Relaxed structures from a DFT study of these cases:
- phenol adsorbed on bare Ru(0001)
- the reaction phenol → OPh* + H* (by O-H scission) on bare Ru(0001)
- the reaction phenol → C6H5O* + H* (by C-H scission) on bare Ru(0001)

They can include metastable forms and reference structures, such as a clean host or a free molecule. Learned potentials proposed many of the starting structures, and made any amorphous part.

A slab (C6H6ORu64), relaxed in r2SCAN+rVV10 with the first 32 atoms held:
77
Lattice="10.788 0 0 -5.394 9.3427 0 0 0 27.5" pbc="T T F"
Ru 0 1.557 6
Ru 2.697 1.557 6
Ru 5.394 1.557 6
Ru 8.091 1.557 6
Ru -1.348 3.893 6
Ru 1.348 3.893 6
Ru 4.045 3.893 6
Ru 6.743 3.893 6
Ru -2.697 6.228 6
Ru 0 6.228 6
Ru 2.697 6.228 6
Ru 5.394 6.228 6
Ru -4.045 8.564 6
Ru -1.348 8.564 6
Ru 1.348 8.564 6
Ru 4.045 8.564 6
Ru 1.348 0.779 8.126
Ru 4.045 0.779 8.126
Ru 6.743 0.779 8.126
Ru 9.44 0.779 8.126
Ru 0 3.114 8.126
Ru 2.697 3.114 8.126
Ru 5.394 3.114 8.126
Ru 8.091 3.114 8.126
Ru -1.348 5.45 8.126
Ru 1.348 5.45 8.126
Ru 4.045 5.45 8.126
Ru 6.743 5.45 8.126
Ru -2.697 7.786 8.126
Ru 0 7.786 8.126
Ru 2.697 7.786 8.126
Ru 5.394 7.786 8.126
Ru 5.387 1.556 10.245
Ru 8.094 1.556 10.239
Ru -1.352 3.896 10.25
Ru 1.348 3.895 10.229
Ru 1.346 8.56 10.242
Ru -0.004 1.556 10.257
Ru 2.697 1.561 10.255
Ru 4.044 3.897 10.25
Ru 6.741 3.887 10.257
Ru -2.7 6.231 10.266
Ru -0.007 6.227 10.251
Ru 2.697 6.224 10.252
Ru 5.391 6.229 10.263
Ru -4.048 8.558 10.266
Ru -1.348 8.568 10.258
Ru 4.04 8.567 10.259
Ru 1.352 0.734 12.317
Ru 4.076 0.757 12.292
Ru 6.743 0.779 12.302
Ru 9.398 0.751 12.293
Ru -0.04 3.102 12.33
Ru 2.727 3.102 12.342
Ru 5.428 3.102 12.291
Ru 8.055 3.104 12.291
Ru 6.74 5.439 12.301
Ru -1.387 5.475 12.315
Ru 1.336 5.485 12.348
Ru 4.079 5.469 12.317
Ru -2.682 7.777 12.3
Ru -0.013 7.825 12.293
Ru 2.706 7.818 12.295
Ru 5.369 7.779 12.301
C 2.633 4.539 14.419
C 0.17 4.69 14.415
C 1.273 2.497 14.48
C 2.569 3.101 14.494
C 0.062 3.248 14.486
C 1.442 5.34 14.497
H 0.338 0.814 14.685
O 1.258 1.142 14.697
H 3.578 5.011 14.694
H -0.716 5.265 14.693
H 3.39 2.535 14.918
H -0.828 2.806 14.923
H 1.506 6.348 14.891

A slab (C6H6ORu64), relaxed in r2SCAN+rVV10 with the first 32 atoms held:
77
Lattice="10.788 0 0 -5.394 9.3427 0 0 0 27.5" pbc="T T F"
Ru 0 1.557 6
Ru 2.697 1.557 6
Ru 5.394 1.557 6
Ru 8.091 1.557 6
Ru -1.348 3.893 6
Ru 1.348 3.893 6
Ru 4.045 3.893 6
Ru 6.743 3.893 6
Ru -2.697 6.228 6
Ru 0 6.228 6
Ru 2.697 6.228 6
Ru 5.394 6.228 6
Ru -4.045 8.564 6
Ru -1.348 8.564 6
Ru 1.348 8.564 6
Ru 4.045 8.564 6
Ru 1.348 0.779 8.126
Ru 4.045 0.779 8.126
Ru 6.743 0.779 8.126
Ru 9.44 0.779 8.126
Ru 0 3.114 8.126
Ru 2.697 3.114 8.126
Ru 5.394 3.114 8.126
Ru 8.091 3.114 8.126
Ru -1.348 5.45 8.126
Ru 1.348 5.45 8.126
Ru 4.045 5.45 8.126
Ru 6.743 5.45 8.126
Ru -2.697 7.786 8.126
Ru 0 7.786 8.126
Ru 2.697 7.786 8.126
Ru 5.394 7.786 8.126
Ru 5.387 1.557 10.239
Ru 8.093 1.557 10.246
Ru 1.346 3.895 10.228
Ru 4.044 3.896 10.25
Ru 2.699 6.227 10.249
Ru 1.347 8.56 10.242
Ru -0.005 1.562 10.255
Ru 2.696 1.557 10.258
Ru -1.352 3.897 10.25
Ru 6.74 3.887 10.257
Ru -2.699 6.229 10.264
Ru -0.006 6.224 10.253
Ru 5.392 6.231 10.265
Ru -4.048 8.558 10.267
Ru -1.348 8.567 10.258
Ru 4.041 8.568 10.258
Ru 1.335 0.735 12.318
Ru 4.08 0.75 12.293
Ru 6.735 0.779 12.302
Ru 9.402 0.757 12.293
Ru -0.037 3.103 12.34
Ru 2.729 3.102 12.333
Ru 5.424 3.105 12.291
Ru 8.05 3.102 12.292
Ru 6.736 5.439 12.301
Ru -1.39 5.469 12.317
Ru 1.351 5.485 12.345
Ru 4.076 5.474 12.316
Ru -2.678 7.781 12.302
Ru -0.016 7.82 12.296
Ru 2.703 7.823 12.292
Ru 5.373 7.776 12.299
C 0.08 4.545 14.425
C 2.544 4.679 14.41
C 1.424 2.494 14.479
C 0.131 3.106 14.491
C 2.64 3.237 14.49
C 1.275 5.338 14.495
H 2.348 0.804 14.685
O 1.43 1.139 14.697
H -0.862 5.023 14.701
H 3.434 5.249 14.685
H -0.692 2.547 14.919
H 3.529 2.789 14.922
H 1.22 6.348 14.884

A slab (C6H6ORu64), relaxed in r2SCAN+rVV10 with the first 32 atoms held:
77
Lattice="10.788 0 0 -5.394 9.3427 0 0 0 27.5" pbc="T T F"
Ru 0 1.557 6
Ru 2.697 1.557 6
Ru 5.394 1.557 6
Ru 8.091 1.557 6
Ru -1.348 3.893 6
Ru 1.348 3.893 6
Ru 4.045 3.893 6
Ru 6.743 3.893 6
Ru -2.697 6.228 6
Ru 0 6.228 6
Ru 2.697 6.228 6
Ru 5.394 6.228 6
Ru -4.045 8.564 6
Ru -1.348 8.564 6
Ru 1.348 8.564 6
Ru 4.045 8.564 6
Ru 1.348 0.779 8.126
Ru 4.045 0.779 8.126
Ru 6.743 0.779 8.126
Ru 9.44 0.779 8.126
Ru 0 3.114 8.126
Ru 2.697 3.114 8.126
Ru 5.394 3.114 8.126
Ru 8.091 3.114 8.126
Ru -1.348 5.45 8.126
Ru 1.348 5.45 8.126
Ru 4.045 5.45 8.126
Ru 6.743 5.45 8.126
Ru -2.697 7.786 8.126
Ru 0 7.786 8.126
Ru 2.697 7.786 8.126
Ru 5.394 7.786 8.126
Ru -0.002 1.557 10.233
Ru 2.696 1.562 10.235
Ru 8.093 1.557 10.248
Ru 1.345 3.894 10.242
Ru -4.047 8.56 10.248
Ru 1.348 8.564 10.248
Ru 5.386 1.556 10.252
Ru -1.352 3.895 10.252
Ru 4.045 3.896 10.254
Ru 6.74 3.891 10.258
Ru -2.693 6.233 10.259
Ru 0.003 6.226 10.257
Ru 2.69 6.227 10.255
Ru 5.385 6.236 10.263
Ru -1.351 8.572 10.256
Ru 4.043 8.57 10.257
Ru 4.066 0.77 12.291
Ru 6.741 0.781 12.298
Ru 9.403 0.776 12.282
Ru 5.42 3.123 12.292
Ru 8.058 3.123 12.291
Ru -1.369 5.47 12.294
Ru 1.345 5.478 12.297
Ru 4.06 5.47 12.294
Ru 6.739 5.451 12.3
Ru -2.688 7.758 12.29
Ru -0.003 7.789 12.299
Ru 2.694 7.791 12.302
Ru 5.385 7.767 12.301
Ru 1.356 0.733 12.377
Ru -0.051 3.13 12.404
Ru 2.736 3.139 12.397
C 0.661 1.016 14.514
C 2.079 1.036 14.485
C -0.094 2.266 14.467
C 2.79 2.311 14.479
C 0.605 3.516 14.48
C 2.062 3.535 14.489
H 4.568 9.146 14.752
H 2.587 0.166 14.886
H -1.095 2.234 14.888
H 3.804 2.31 14.862
H 0.091 4.379 14.889
H 2.548 4.421 14.881
O -5.31 9.25 15.085

A slab (C6H6ORu64), relaxed in r2SCAN+rVV10 with the first 32 atoms held:
77
Lattice="10.788 0 0 -5.394 9.3427 0 0 0 27.5" pbc="T T F"
Ru 0 1.557 6
Ru 2.697 1.557 6
Ru 5.394 1.557 6
Ru 8.091 1.557 6
Ru -1.348 3.893 6
Ru 1.348 3.893 6
Ru 4.045 3.893 6
Ru 6.743 3.893 6
Ru -2.697 6.228 6
Ru 0 6.228 6
Ru 2.697 6.228 6
Ru 5.394 6.228 6
Ru -4.045 8.564 6
Ru -1.348 8.564 6
Ru 1.348 8.564 6
Ru 4.045 8.564 6
Ru 1.348 0.779 8.126
Ru 4.045 0.779 8.126
Ru 6.743 0.779 8.126
Ru 9.44 0.779 8.126
Ru 0 3.114 8.126
Ru 2.697 3.114 8.126
Ru 5.394 3.114 8.126
Ru 8.091 3.114 8.126
Ru -1.348 5.45 8.126
Ru 1.348 5.45 8.126
Ru 4.045 5.45 8.126
Ru 6.743 5.45 8.126
Ru -2.697 7.786 8.126
Ru 0 7.786 8.126
Ru 2.697 7.786 8.126
Ru 5.394 7.786 8.126
Ru 8.086 1.559 10.25
Ru -1.347 3.891 10.239
Ru -2.7 6.235 10.245
Ru 0.002 6.233 10.242
Ru 5.39 6.228 10.25
Ru 4.043 8.564 10.228
Ru -0.002 1.561 10.258
Ru 2.701 1.562 10.267
Ru 5.39 1.559 10.266
Ru 1.343 3.896 10.259
Ru 4.044 3.895 10.263
Ru 6.747 3.897 10.257
Ru 2.701 6.23 10.251
Ru -4.049 8.562 10.255
Ru -1.352 8.562 10.258
Ru 1.346 8.571 10.251
Ru 1.388 0.798 12.317
Ru 4.061 0.77 12.3
Ru 6.702 0.8 12.316
Ru 9.43 0.821 12.331
Ru 2.69 3.139 12.302
Ru 5.402 3.122 12.301
Ru 0.004 3.164 12.293
Ru 8.081 3.152 12.291
Ru 1.324 5.426 12.295
Ru 4.046 5.411 12.317
Ru 6.769 5.427 12.291
Ru -1.349 5.45 12.302
Ru -2.663 7.771 12.292
Ru -0.041 7.777 12.293
Ru 2.661 7.778 12.347
Ru 5.418 7.767 12.341
C 4.113 7.138 14.42
C 2.759 9.2 14.416
C 9.351 0.668 14.487
C 2.827 7.774 14.497
C 5.33 7.907 14.491
C 5.21 9.332 14.477
H 7.214 0.34 14.692
O 0.985 0.676 14.697
H 0.813 1.638 14.684
H 4.174 6.083 14.694
H 9.292 1.66 14.923
H 1.982 7.217 14.883
H 6.227 7.476 14.92

A slab (C6H6ORu64), relaxed in r2SCAN+rVV10 with the first 32 atoms held:
77
Lattice="10.788 0 0 -5.394 9.3427 0 0 0 27.5" pbc="T T F"
Ru 0 1.557 6
Ru 2.697 1.557 6
Ru 5.394 1.557 6
Ru 8.091 1.557 6
Ru -1.348 3.893 6
Ru 1.348 3.893 6
Ru 4.045 3.893 6
Ru 6.743 3.893 6
Ru -2.697 6.228 6
Ru 0 6.228 6
Ru 2.697 6.228 6
Ru 5.394 6.228 6
Ru -4.045 8.564 6
Ru -1.348 8.564 6
Ru 1.348 8.564 6
Ru 4.045 8.564 6
Ru 1.348 0.779 8.126
Ru 4.045 0.779 8.126
Ru 6.743 0.779 8.126
Ru 9.44 0.779 8.126
Ru 0 3.114 8.126
Ru 2.697 3.114 8.126
Ru 5.394 3.114 8.126
Ru 8.091 3.114 8.126
Ru -1.348 5.45 8.126
Ru 1.348 5.45 8.126
Ru 4.045 5.45 8.126
Ru 6.743 5.45 8.126
Ru -2.697 7.786 8.126
Ru 0 7.786 8.126
Ru 2.697 7.786 8.126
Ru 5.394 7.786 8.126
Ru 2.697 1.559 10.249
Ru 1.343 3.891 10.239
Ru -0.006 6.233 10.242
Ru 2.695 6.234 10.245
Ru 5.394 6.227 10.249
Ru -4.046 8.564 10.229
Ru -0.003 1.56 10.259
Ru 5.393 1.559 10.266
Ru 8.083 1.562 10.268
Ru -1.348 3.895 10.258
Ru 4.037 3.897 10.258
Ru 6.739 3.893 10.264
Ru -2.705 6.23 10.252
Ru -1.352 8.57 10.251
Ru 1.347 8.562 10.258
Ru 4.045 8.562 10.255
Ru 1.35 0.821 12.333
Ru 4.077 0.801 12.317
Ru 6.719 0.769 12.299
Ru 9.392 0.796 12.318
Ru 5.379 3.121 12.301
Ru 8.093 3.14 12.302
Ru -0.011 3.165 12.293
Ru 2.7 3.152 12.29
Ru -1.33 5.424 12.295
Ru 4.013 5.427 12.291
Ru 6.734 5.409 12.316
Ru 1.341 5.45 12.303
Ru -2.67 7.776 12.348
Ru 0.034 7.778 12.292
Ru 2.656 7.769 12.292
Ru 5.362 7.768 12.336
C -4.093 7.147 14.424
C -2.762 9.224 14.411
C 1.426 0.678 14.488
C -2.816 7.796 14.5
C 5.468 7.903 14.487
C -5.214 9.329 14.474
H 3.568 0.374 14.684
O 9.792 0.663 14.693
H -0.831 1.626 14.692
H 6.644 6.092 14.699
H 1.474 1.671 14.922
H -1.963 7.249 14.882
H 4.576 7.463 14.919

A slab (C6H6ORu64), relaxed in r2SCAN+rVV10 with the first 32 atoms held:
77
Lattice="10.788 0 0 -5.394 9.3427 0 0 0 27.5" pbc="T T F"
Ru 0 1.557 6
Ru 2.697 1.557 6
Ru 5.394 1.557 6
Ru 8.091 1.557 6
Ru -1.348 3.893 6
Ru 1.348 3.893 6
Ru 4.045 3.893 6
Ru 6.743 3.893 6
Ru -2.697 6.228 6
Ru 0 6.228 6
Ru 2.697 6.228 6
Ru 5.394 6.228 6
Ru -4.045 8.564 6
Ru -1.348 8.564 6
Ru 1.348 8.564 6
Ru 4.045 8.564 6
Ru 1.348 0.779 8.126
Ru 4.045 0.779 8.126
Ru 6.743 0.779 8.126
Ru 9.44 0.779 8.126
Ru 0 3.114 8.126
Ru 2.697 3.114 8.126
Ru 5.394 3.114 8.126
Ru 8.091 3.114 8.126
Ru -1.348 5.45 8.126
Ru 1.348 5.45 8.126
Ru 4.045 5.45 8.126
Ru 6.743 5.45 8.126
Ru -2.697 7.786 8.126
Ru 0 7.786 8.126
Ru 2.697 7.786 8.126
Ru 5.394 7.786 8.126
Ru 5.395 1.551 10.23
Ru 4.052 3.905 10.237
Ru 6.742 3.893 10.245
Ru -1.353 8.564 10.244
Ru 4.045 8.567 10.245
Ru -0.003 1.56 10.255
Ru 2.686 1.567 10.253
Ru 8.088 1.555 10.255
Ru -1.349 3.888 10.257
Ru 1.35 3.894 10.255
Ru -2.704 6.233 10.253
Ru 0 6.234 10.257
Ru 2.701 6.229 10.256
Ru 5.386 6.232 10.26
Ru -4.051 8.565 10.256
Ru 1.347 8.57 10.253
Ru 1.308 0.755 12.319
Ru 4.053 0.761 12.322
Ru 6.773 0.767 12.297
Ru 9.421 0.783 12.298
Ru -0.042 3.138 12.293
Ru 8.12 3.12 12.289
Ru -1.355 5.457 12.298
Ru 1.309 5.487 12.289
Ru 4.03 5.492 12.316
Ru 6.77 5.474 12.292
Ru -2.705 7.756 12.288
Ru -0.001 7.768 12.293
Ru 2.689 7.798 12.302
Ru 5.385 7.77 12.299
Ru 5.436 3.125 12.373
Ru 2.659 3.161 12.385
C 3.634 3.898 14.405
C 4.22 1.07 14.487
C 2.886 1.565 14.509
C 5.295 2.056 14.459
C 2.561 2.955 14.53
C 5.015 3.451 14.485
H -3.307 9.148 14.622
O 1.816 0.741 14.724
H 3.425 4.928 14.696
H 6.274 1.72 14.792
H 4.416 0.105 14.942
H 1.594 3.243 14.924
H 5.751 4.136 14.888

A slab (C6H6ORu64), relaxed in r2SCAN+rVV10 with the first 32 atoms held:
77
Lattice="10.788 0 0 -5.394 9.3427 0 0 0 27.5" pbc="T T F"
Ru 0 1.557 6
Ru 2.697 1.557 6
Ru 5.394 1.557 6
Ru 8.091 1.557 6
Ru -1.348 3.893 6
Ru 1.348 3.893 6
Ru 4.045 3.893 6
Ru 6.743 3.893 6
Ru -2.697 6.228 6
Ru 0 6.228 6
Ru 2.697 6.228 6
Ru 5.394 6.228 6
Ru -4.045 8.564 6
Ru -1.348 8.564 6
Ru 1.348 8.564 6
Ru 4.045 8.564 6
Ru 1.348 0.779 8.126
Ru 4.045 0.779 8.126
Ru 6.743 0.779 8.126
Ru 9.44 0.779 8.126
Ru 0 3.114 8.126
Ru 2.697 3.114 8.126
Ru 5.394 3.114 8.126
Ru 8.091 3.114 8.126
Ru -1.348 5.45 8.126
Ru 1.348 5.45 8.126
Ru 4.045 5.45 8.126
Ru 6.743 5.45 8.126
Ru -2.697 7.786 8.126
Ru 0 7.786 8.126
Ru 2.697 7.786 8.126
Ru 5.394 7.786 8.126
Ru -1.354 3.898 10.246
Ru 1.349 3.885 10.239
Ru 4.04 3.892 10.249
Ru 6.736 3.893 10.238
Ru 2.698 6.23 10.227
Ru 4.05 8.569 10.239
Ru -0.01 1.563 10.256
Ru 2.696 1.558 10.266
Ru 5.393 1.561 10.262
Ru 8.084 1.558 10.254
Ru -2.702 6.226 10.263
Ru 0 6.233 10.256
Ru 5.389 6.231 10.254
Ru -4.049 8.564 10.273
Ru -1.346 8.571 10.25
Ru 1.346 8.563 10.26
Ru 1.334 0.801 12.3
Ru 4.032 0.808 12.295
Ru 6.736 0.824 12.293
Ru 9.452 0.818 12.29
Ru -0.03 3.089 12.284
Ru 2.689 3.076 12.306
Ru 5.411 3.105 12.295
Ru 8.082 3.124 12.303
Ru -1.38 5.424 12.289
Ru 1.319 5.413 12.324
Ru 4.042 5.442 12.33
Ru 6.763 5.426 12.316
Ru -2.709 7.796 12.309
Ru -0.03 7.801 12.335
Ru 2.714 7.827 12.336
Ru 5.41 7.827 12.327
H -4.023 7.008 13.385
C 1.242 7.034 14.41
O 0.108 7.671 14.42
C 2.531 4.903 14.45
C 1.27 5.581 14.467
C 3.773 5.618 14.485
C 3.728 7.053 14.47
C 2.493 7.77 14.481
H 2.544 3.846 14.722
H 4.63 7.592 14.757
H 0.387 5.085 14.856
H 4.651 5.127 14.892
H 2.448 8.782 14.868

A slab (C6H6ORu64), relaxed in r2SCAN+rVV10 with the first 32 atoms held:
77
Lattice="10.788 0 0 -5.394 9.3427 0 0 0 27.5" pbc="T T F"
Ru 0 1.557 6
Ru 2.697 1.557 6
Ru 5.394 1.557 6
Ru 8.091 1.557 6
Ru -1.348 3.893 6
Ru 1.348 3.893 6
Ru 4.045 3.893 6
Ru 6.743 3.893 6
Ru -2.697 6.228 6
Ru 0 6.228 6
Ru 2.697 6.228 6
Ru 5.394 6.228 6
Ru -4.045 8.564 6
Ru -1.348 8.564 6
Ru 1.348 8.564 6
Ru 4.045 8.564 6
Ru 1.348 0.779 8.126
Ru 4.045 0.779 8.126
Ru 6.743 0.779 8.126
Ru 9.44 0.779 8.126
Ru 0 3.114 8.126
Ru 2.697 3.114 8.126
Ru 5.394 3.114 8.126
Ru 8.091 3.114 8.126
Ru -1.348 5.45 8.126
Ru 1.348 5.45 8.126
Ru 4.045 5.45 8.126
Ru 6.743 5.45 8.126
Ru -2.697 7.786 8.126
Ru 0 7.786 8.126
Ru 2.697 7.786 8.126
Ru 5.394 7.786 8.126
Ru -0.02 1.564 10.238
Ru 5.398 1.56 10.236
Ru -1.342 3.897 10.249
Ru 1.346 3.893 10.247
Ru -2.71 6.215 10.236
Ru 5.39 6.23 10.248
Ru -4.051 8.558 10.22
Ru 2.711 1.561 10.251
Ru 8.083 1.555 10.279
Ru 4.035 3.895 10.257
Ru 6.734 3.891 10.272
Ru -0.008 6.236 10.252
Ru 2.694 6.234 10.251
Ru -1.349 8.579 10.257
Ru 1.34 8.562 10.261
Ru 4.042 8.562 10.258
Ru 1.33 0.828 12.285
Ru 6.706 0.76 12.325
Ru 9.403 0.79 12.319
Ru 5.361 3.109 12.322
Ru 8.107 3.14 12.327
Ru -0.025 3.152 12.283
Ru 2.706 3.165 12.293
Ru -1.343 5.419 12.287
Ru 4.028 5.449 12.295
Ru 6.735 5.418 12.299
Ru 1.34 5.453 12.305
Ru -2.692 7.741 12.328
Ru 0.036 7.78 12.298
Ru 2.669 7.769 12.299
Ru 5.386 7.788 12.337
Ru 4.021 0.785 12.423
H 6.76 2.349 13.378
C 2.858 0.147 14.022
C 1.632 0.87 14.395
C -2.496 8.086 14.419
C 0.424 0.125 14.533
C -3.721 7.363 14.512
C 5.785 8.036 14.502
O 10.021 0.728 14.825
H -0.672 1.696 14.76
H 1.682 1.887 14.776
H -1.573 7.644 14.78
H 7.088 6.329 14.853
H 4.937 7.556 14.979
